Relaxed surfaces of MgAg5Al2 (Fmm2)

Miller indices refer to the conventional cell with roughly a = 6.3 Å, b = 9.2 Å, c = 9.2 Å. A slab's termination, or an adsorbate's site, needn't be the most stable one. Unless it was free, the lattice is the bulk crystal's, which may come from another functional.

A (001) slab (15 Ag, 6 Al and 3 Mg atoms), relaxed in r2SCAN with the first 8 atoms held:
24
Lattice="5.55 0 0 2.1198 5.1292 0 0 0 26.6176" pbc="T T F"
Ag 2.775 0 11.913
Ag 1.06 2.565 11.913
Mg 3.835 2.565 12.295
Ag 0 0 12.446
Al 1.862 1.245 14.308
Al 5.808 3.884 14.308
Ag 4.647 1.35 14.705
Ag 3.023 3.779 14.705
Mg 0 0 7.29
Ag 2.775 0 7.503
Ag 1.06 2.565 7.503
Ag 3.835 2.565 7.534
Al 1.962 1.312 9.675
Al 5.708 3.817 9.675
Ag 4.733 1.222 9.907
Ag 2.937 3.907 9.907
Ag 2.775 0 16.593
Ag 1.06 2.565 16.593
Mg 0 0 17.103
Ag 3.835 2.565 17.209
Al 1.964 1.314 19.03
Al 5.705 3.816 19.03
Ag 4.731 1.225 19.499
Ag 2.939 3.904 19.499

A (001) slab (15 Ag, 6 Al and 3 Mg atoms), relaxed in r2SCAN with the first 8 atoms held:
24
Lattice="5.55 0 0 2.1198 5.1292 0 0 0 26.6764" pbc="T T F"
Al 1.973 1.319 11.913
Al 5.697 3.81 11.913
Ag 4.738 1.215 12.309
Ag 2.932 3.915 12.309
Ag 2.775 0 14.23
Ag 1.06 2.565 14.23
Mg 3.835 2.565 14.612
Ag 0 0 14.763
Ag 4.681 1.299 7.341
Ag 2.988 3.83 7.341
Al 1.919 1.284 7.414
Al 5.751 3.846 7.414
Mg 0 0 9.728
Ag 2.775 0 9.691
Ag 1.06 2.565 9.691
Ag 3.835 2.565 9.903
Al 1.867 1.248 16.585
Al 5.803 3.881 16.585
Ag 4.66 1.33 17.09
Ag 3.009 3.799 17.09
Ag 2.775 0 18.885
Ag 1.06 2.565 18.885
Ag 3.835 2.565 19.545
Mg 0 0 19.619

A (111) slab (15 Ag, 6 Al and 3 Mg atoms), relaxed in r2SCAN with the first 8 atoms held:
24
Lattice="5.55 0 0 1.7151 5.3655 0 0 0 25.9308" pbc="T T F"
Ag 2.37 3.949 11.705
Al 1.457 1.25 11.757
Ag 4.243 0.852 11.854
Ag 5.145 3.481 11.96
Al 3.283 2.441 13.944
Ag 4.085 5.175 13.958
Mg 6.86 4.84 14.141
Ag 6.048 2.142 14.225
Ag 4.594 1.457 7.238
Ag 2.465 3.789 7.325
Ag 1.835 1.014 7.41
Al 5.254 4.182 7.358
Al 7.099 5.307 9.415
Ag 6.225 2.649 9.471
Mg 3.447 2.408 9.559
Ag 4.308 5.078 9.806
Ag 4.006 1.032 16.178
Al 4.869 3.7 16.185
Ag 2.11 3.256 16.387
Ag 1.234 0.548 16.467
Ag 5.646 2.221 18.414
Al 6.611 4.847 18.401
Ag 3.866 4.452 18.621
Mg 2.889 1.807 18.79

A (101) slab (25 Ag, 10 Al and 5 Mg atoms), relaxed in r2SCAN with the first 16 atoms held:
40
Lattice="5.633 0 0 0 9.2269 0 0 0 25.867" pbc="T T F"
Ag 4.529 2.307 10.902
Al 1.745 2.373 10.923
Al 1.745 6.853 10.923
Ag 4.529 6.92 10.902
Ag 1.276 0 12.363
Mg 4.004 4.613 12.401
Ag 4.13 0 12.484
Ag 1.187 4.613 12.499
Al 0.055 2.24 13.504
Ag 2.839 2.307 13.483
Ag 2.839 6.92 13.483
Al 0.055 6.987 13.504
Ag 5.22 4.613 14.944
Mg 2.314 0 14.983
Ag 5.13 0 15.08
Ag 2.44 4.613 15.066
Mg 1.677 4.613 7.291
Ag 1.769 0 7.446
Ag 4.559 0 7.43
Ag 4.467 4.613 7.498
Ag 0.446 2.329 8.245
Ag 0.446 6.898 8.245
Al 3.298 2.25 8.277
Al 3.298 6.977 8.277
Mg 0.098 0 9.841
Ag 0.188 4.613 9.932
Ag 2.949 4.613 9.891
Ag 2.9 0 9.988
Ag 1.087 2.312 15.97
Al 3.96 2.392 15.996
Al 3.96 6.835 15.996
Ag 1.087 6.915 15.97
Ag 3.727 0 17.582
Ag 0.966 0 17.752
Mg 0.805 4.613 17.766
Ag 3.592 4.613 17.752
Al 2.403 2.221 18.363
Al 2.403 7.006 18.363
Ag 5.159 2.288 18.461
Ag 5.159 6.939 18.461
